Relaxed structures from a DFT study of the reaction In-O-H* + Hf(NMe2)4 → In-O-Hf(NMe2)3* + HNMe2 (next cycle's ligand exchange; following O-H* + InMe3 → O-InMe2* + CH4 and then O-InMe2* + H2O → O-InMe(OH)* + CH4 and then O-InMe(OH)* + H2O → O-In(OH)2* + CH4; the grafted In is bonded to one O and one OH of the surface) on α-cristobalite SiO2(101) with 4.9 single silanols per nm²

They can include metastable forms and reference structures, such as a clean host or a free molecule. Learned potentials proposed many of the starting structures, and made any amorphous part.

A slab (C6H34HfInN3O66Si32), relaxed in r2SCAN+rVV10 with the first 40 atoms held:
143
Lattice="12.8567 0 0 -2.0524 12.6918 0 0 0 30" pbc="T T F"
H 7.08 2.814 6
H 3.353 5.987 6
H -0.375 9.16 6
H 8.755 12.333 6
H 1.73 0.184 6.474
H 10.859 3.357 6.474
H 7.132 6.53 6.474
H 3.405 9.703 6.474
O 5.86 1.102 7.332
O 2.133 4.275 7.332
O 11.262 7.448 7.332
O 7.535 10.621 7.332
Si 6.589 2.542 7.355
Si 2.862 5.715 7.355
Si -0.866 8.888 7.355
Si 8.264 12.061 7.355
Si 2.254 0.294 7.843
O 9.266 0.518 7.774
Si 11.383 3.467 7.843
O 5.539 3.691 7.774
Si 7.656 6.64 7.843
O 1.812 6.864 7.774
Si 3.929 9.813 7.843
O 10.942 10.037 7.774
O 0 2.816 7.898
O 9.129 5.989 7.898
O 5.402 9.162 7.898
O 1.675 12.335 7.898
Si 5.232 0.017 8.345
O 2.383 1.84 8.29
Si 1.505 3.19 8.345
O 11.512 5.013 8.29
Si 10.634 6.363 8.345
O 7.785 8.186 8.29
Si 6.907 9.536 8.345
O 4.058 11.358 8.29
O 7.806 2.577 8.414
O 4.078 5.75 8.414
O 0.351 8.923 8.414
O 9.48 12.096 8.414
Si 1.645 8.066 8.846
Si 9.106 1.718 8.859
O 10.407 2.675 8.863
Si 5.377 4.895 8.856
O 6.682 5.846 8.865
O 2.956 9.01 8.867
Si 10.778 11.239 8.851
O -0.775 12.192 8.863
O 5.231 0.645 9.836
O 1.559 3.834 9.816
O 10.663 6.992 9.831
O 6.98 10.145 9.833
O 1.39 7.482 10.331
O 10.555 10.67 10.343
O 8.93 1.16 10.367
O 5.176 4.374 10.376
O 0.114 2.123 11.194
Si 0.884 3.546 11.243
O 9.211 5.313 11.236
O 5.462 8.528 11.246
Si 4.602 0.378 11.303
Si 9.999 6.729 11.272
Si 6.308 9.918 11.274
O 1.771 11.651 11.267
O -0.165 4.738 11.555
O 8.987 7.93 11.628
O 5.324 11.154 11.562
O 3.607 1.594 11.696
Si 9.399 1.348 11.909
Si 5.636 4.568 11.916
Si 1.897 7.668 11.85
Si 11.078 10.853 11.865
O 3.369 7.016 12.003
O -0.32 10.198 12.026
O 10.889 0.775 12.146
O 7.11 3.958 12.145
O 9.478 2.915 12.311
Si 4.875 7.495 12.337
O 2.04 9.211 12.282
O -1.652 12.414 12.268
O 5.787 0.376 12.407
Si 12.448 1.112 12.359
O 2.022 3.582 12.383
Si 8.661 4.301 12.382
O 5.734 6.127 12.367
O 11.16 6.707 12.404
O 7.435 9.861 12.431
Si 1.205 10.614 12.399
Si -0.372 5.838 12.718
Si 3.343 2.74 12.816
O 0.89 6.849 12.831
Si 8.795 9.053 12.789
O 10.029 10.093 12.833
Si 5.067 12.199 12.782
O 8.373 0.543 12.86
O 4.602 3.771 12.867
O -0.152 1.844 13.8
O 8.849 5.015 13.842
O 4.92 8.183 13.823
H 5.005 9.147 13.909
O 1.348 11.235 13.852
H 0.757 1.787 14.136
H -0.445 4.114 14.138
O -0.636 5.063 14.134
O 4.791 11.391 14.137
H 9.757 5.05 14.169
H 8.454 7.408 14.242
O 8.689 8.342 14.242
O 2.977 2.162 14.27
H -1.059 8.323 14.64
H 3.641 1.636 14.812
H 3.381 4.99 15.005
H 1.794 5.798 15.025
H 3.622 7.368 14.993
In 2.954 11.598 15.037
H -0.256 9.84 15.077
C -0.727 8.944 15.481
C 2.711 5.629 15.586
O 4.689 0.805 15.699
H 5.511 1.296 15.785
N 3.36 6.928 15.884
H 5.307 6.085 16.007
H 11.232 9.236 16.04
H -0.75 6.346 16.137
N 0.208 8.223 16.328
O 2.888 10.084 16.389
H 2.475 5.122 16.523
C 4.648 6.733 16.591
H 5.139 7.697 16.722
C -0.376 7.024 16.911
Hf 2.094 8.479 16.93
H 0.376 6.459 17.484
H 4.459 6.283 17.565
H 11.66 7.261 17.601
H 4.192 9.286 18.693
N 2.417 8.16 18.908
H 0.701 7.123 19.549
C 3.62 8.765 19.466
C 1.627 7.536 19.949
H 4.274 8.009 19.921
H 3.374 9.501 20.244
H 2.179 6.72 20.438
H 1.358 8.259 20.731

A slab (C6H34HfInN3O66Si32), relaxed in r2SCAN+rVV10 with the first 40 atoms held:
143
Lattice="12.8567 0 0 -2.0524 12.6918 0 0 0 30" pbc="T T F"
H 7.08 2.814 6
H 3.353 5.987 6
H -0.375 9.16 6
H 8.755 12.333 6
H 1.73 0.184 6.474
H 10.859 3.357 6.474
H 7.132 6.53 6.474
H 3.405 9.703 6.474
O 5.86 1.102 7.332
O 2.133 4.275 7.332
O 11.262 7.448 7.332
O 7.535 10.621 7.332
Si 6.589 2.542 7.355
Si 2.862 5.715 7.355
Si -0.866 8.888 7.355
Si 8.264 12.061 7.355
Si 2.254 0.294 7.843
O 9.266 0.518 7.774
Si 11.383 3.467 7.843
O 5.539 3.691 7.774
Si 7.656 6.64 7.843
O 1.812 6.864 7.774
Si 3.929 9.813 7.843
O 10.942 10.037 7.774
O 0 2.816 7.898
O 9.129 5.989 7.898
O 5.402 9.162 7.898
O 1.675 12.335 7.898
Si 5.232 0.017 8.345
O 2.383 1.84 8.29
Si 1.505 3.19 8.345
O 11.512 5.013 8.29
Si 10.634 6.363 8.345
O 7.785 8.186 8.29
Si 6.907 9.536 8.345
O 4.058 11.358 8.29
O 7.806 2.577 8.414
O 4.078 5.75 8.414
O 0.351 8.923 8.414
O 9.48 12.096 8.414
Si 1.644 8.064 8.847
Si 9.106 1.718 8.86
O 10.408 2.675 8.863
Si 5.379 4.9 8.856
O 6.684 5.848 8.864
O 2.956 9.01 8.866
Si 10.776 11.238 8.85
O -0.776 12.19 8.863
O 5.235 0.643 9.834
O 1.548 3.819 9.83
O 10.664 6.997 9.825
O 6.996 10.128 9.835
O 1.403 7.463 10.328
O 10.531 10.668 10.336
O 8.921 1.169 10.37
O 5.183 4.422 10.393
O 0.092 2.13 11.219
O 9.204 5.32 11.229
Si 4.593 0.381 11.296
Si 0.877 3.544 11.266
Si 9.988 6.74 11.259
O 5.425 8.566 11.277
Si 6.304 9.942 11.268
O 1.731 11.674 11.259
O 5.341 11.205 11.492
O -0.155 4.747 11.592
O 8.963 7.938 11.594
O 3.624 1.622 11.67
Si 9.379 1.358 11.916
Si 5.626 4.616 11.936
Si 1.875 7.682 11.855
Si 11.053 10.846 11.858
O -0.345 10.188 11.994
O 3.348 7.03 12.06
O 10.866 0.78 12.153
O 7.097 4.017 12.186
O 2.033 9.234 12.231
O 9.451 2.926 12.319
O -1.675 12.407 12.26
O 5.772 0.368 12.404
Si 12.427 1.104 12.37
O 2.012 3.555 12.417
Si 8.661 4.326 12.393
O 5.7 6.172 12.438
O 11.142 6.728 12.393
Si 4.843 7.544 12.372
O 7.413 9.867 12.439
Si 1.171 10.618 12.38
Si -0.396 5.863 12.738
Si 3.357 2.733 12.817
O 0.865 6.877 12.837
Si 8.774 9.043 12.772
O 10.003 10.086 12.822
Si 5.059 12.198 12.751
O 8.349 0.558 12.865
O 4.575 3.818 12.867
O -0.179 1.811 13.823
O 8.877 5.053 13.844
H 4.975 9.278 13.834
O 1.308 11.215 13.838
O 4.87 8.299 13.85
O 4.802 11.303 14.052
H 0.712 1.707 14.187
H -0.456 4.187 14.214
O -0.701 5.12 14.158
H 9.787 5.071 14.171
H 8.534 7.339 14.182
O 8.65 8.296 14.203
O 3.063 2.123 14.275
H 3.867 5.901 14.27
H 3.684 1.513 14.768
In 2.952 11.346 15.01
H 2.263 4.47 15.175
N 3.799 5.936 15.286
H 1.695 6.157 15.252
H 5.805 5.28 15.421
H 4.6 3.976 15.516
C 2.438 5.452 15.623
O 4.643 0.533 15.707
C 4.823 5.004 15.81
O 3.245 9.596 15.956
H 7.66 9.787 15.99
H 5.418 0.959 16.081
H 6.039 10.478 16.088
Hf 4.271 8.038 16.228
C 6.739 9.804 16.584
H 2.358 5.379 16.705
H 8.068 7.53 16.689
N 6.18 8.463 16.698
H 4.824 5.067 16.9
H 6.754 6.528 17.319
C 7.142 7.549 17.279
H 1.581 8.172 17.423
H 6.979 10.217 17.573
N 3.456 7.385 17.973
C 2.056 7.65 18.257
H 7.411 7.841 18.305
H 1.493 6.723 18.445
H 5.157 6.571 18.906
C 4.092 6.724 19.09
H 1.946 8.282 19.149
H 3.638 5.742 19.3
H 4.002 7.319 20.011

A slab (C6H34HfInN3O66Si32), relaxed in r2SCAN+rVV10 with the first 40 atoms held:
143
Lattice="12.8567 0 0 -2.0524 12.6918 0 0 0 30" pbc="T T F"
H 7.08 2.814 6
H 3.353 5.987 6
H -0.375 9.16 6
H 8.755 12.333 6
H 1.73 0.184 6.474
H 10.859 3.357 6.474
H 7.132 6.53 6.474
H 3.405 9.703 6.474
O 5.86 1.102 7.332
O 2.133 4.275 7.332
O 11.262 7.448 7.332
O 7.535 10.621 7.332
Si 6.589 2.542 7.355
Si 2.862 5.715 7.355
Si -0.866 8.888 7.355
Si 8.264 12.061 7.355
Si 2.254 0.294 7.843
O 9.266 0.518 7.774
Si 11.383 3.467 7.843
O 5.539 3.691 7.774
Si 7.656 6.64 7.843
O 1.812 6.864 7.774
Si 3.929 9.813 7.843
O 10.942 10.037 7.774
O 0 2.816 7.898
O 9.129 5.989 7.898
O 5.402 9.162 7.898
O 1.675 12.335 7.898
Si 5.232 0.017 8.345
O 2.383 1.84 8.29
Si 1.505 3.19 8.345
O 11.512 5.013 8.29
Si 10.634 6.363 8.345
O 7.785 8.186 8.29
Si 6.907 9.536 8.345
O 4.058 11.358 8.29
O 7.806 2.577 8.414
O 4.078 5.75 8.414
O 0.351 8.923 8.414
O 9.48 12.096 8.414
Si 9.109 1.721 8.848
Si 10.776 11.238 8.847
O 10.407 2.679 8.864
Si 5.375 4.889 8.853
O 6.679 5.846 8.865
Si 1.65 8.064 8.851
O 2.954 9.019 8.864
O -0.774 12.189 8.866
O 5.258 0.686 9.816
O 1.557 3.831 9.823
O 10.655 6.996 9.831
O 6.911 10.155 9.839
O 8.958 1.134 10.348
O 5.17 4.293 10.339
O 1.464 7.474 10.344
O 10.527 10.663 10.332
O 0.15 2.126 11.223
O 1.847 11.625 11.159
Si 4.608 0.383 11.261
Si 0.921 3.55 11.272
O 9.222 5.34 11.267
Si 10.018 6.748 11.29
O 5.528 8.487 11.334
Si 6.323 9.894 11.316
O -0.112 4.742 11.624
O 3.573 1.544 11.682
O 9.017 7.956 11.663
O 5.305 11.092 11.715
Si -1.732 10.831 11.825
Si 9.481 1.365 11.864
Si 5.691 4.464 11.863
Si 1.975 7.666 11.868
O -0.265 10.171 11.883
O 7.166 3.829 12.035
O 10.943 0.737 12.124
O 3.44 7.029 12.088
O 9.587 2.928 12.233
O -1.586 12.389 12.231
O 5.82 6.023 12.255
O 2.107 9.225 12.265
Si 1.244 10.606 12.283
O 5.804 0.427 12.362
Si 12.502 1.08 12.359
O 2.074 3.562 12.403
Si 8.684 4.265 12.357
O 11.197 6.728 12.401
Si 4.984 7.394 12.411
O 7.515 9.944 12.404
Si 5.093 12.32 12.734
O 8.423 0.597 12.825
Si 3.382 2.693 12.818
O 4.675 3.671 12.841
Si -0.333 5.877 12.755
O 0.926 6.894 12.837
Si 8.842 9.098 12.804
O 10.133 10.067 12.849
O 1.328 11.308 13.702
O -0.114 1.754 13.827
O 8.76 4.882 13.856
O 5.267 7.915 13.914
H 0.8 1.728 14.149
O -0.602 5.169 14.199
H 9.623 5.161 14.18
O 3.025 2.087 14.269
H -0.4 4.227 14.256
O 8.673 8.471 14.287
O 4.764 11.752 14.254
H 7.854 7.987 14.442
H 4.717 8.584 14.386
H 5.184 10.934 14.561
H 2.143 5.331 14.705
H 3.626 1.502 14.792
H 3.799 5.925 14.909
H 0.415 8.862 15.045
In 2.64 11.254 15.213
C 2.904 5.606 15.444
H -0.475 10.329 15.446
O 3.924 9.584 15.501
O 4.576 0.478 15.874
C 0.103 9.505 15.873
H 5.446 0.879 15.961
H 3.152 4.704 16.019
N 2.438 6.667 16.316
H 0.408 6.057 16.47
H -0.555 8.923 16.53
N 1.275 9.997 16.624
Hf 2.888 8.564 16.772
C 1.273 6.294 17.101
H 0.256 11.665 17.455
H 1.476 5.434 17.755
H 0.964 7.125 17.764
C 0.845 10.798 17.776
H 4.389 10.638 18.225
H 1.71 11.169 18.328
H 0.228 10.202 18.46
N 3.63 8.716 18.645
C 4.359 9.909 19.041
H 5.399 9.676 19.309
H 3.083 6.827 19.38
C 3.623 7.72 19.698
H 3.893 10.398 19.908
H 4.643 7.415 19.968
H 3.143 8.103 20.609
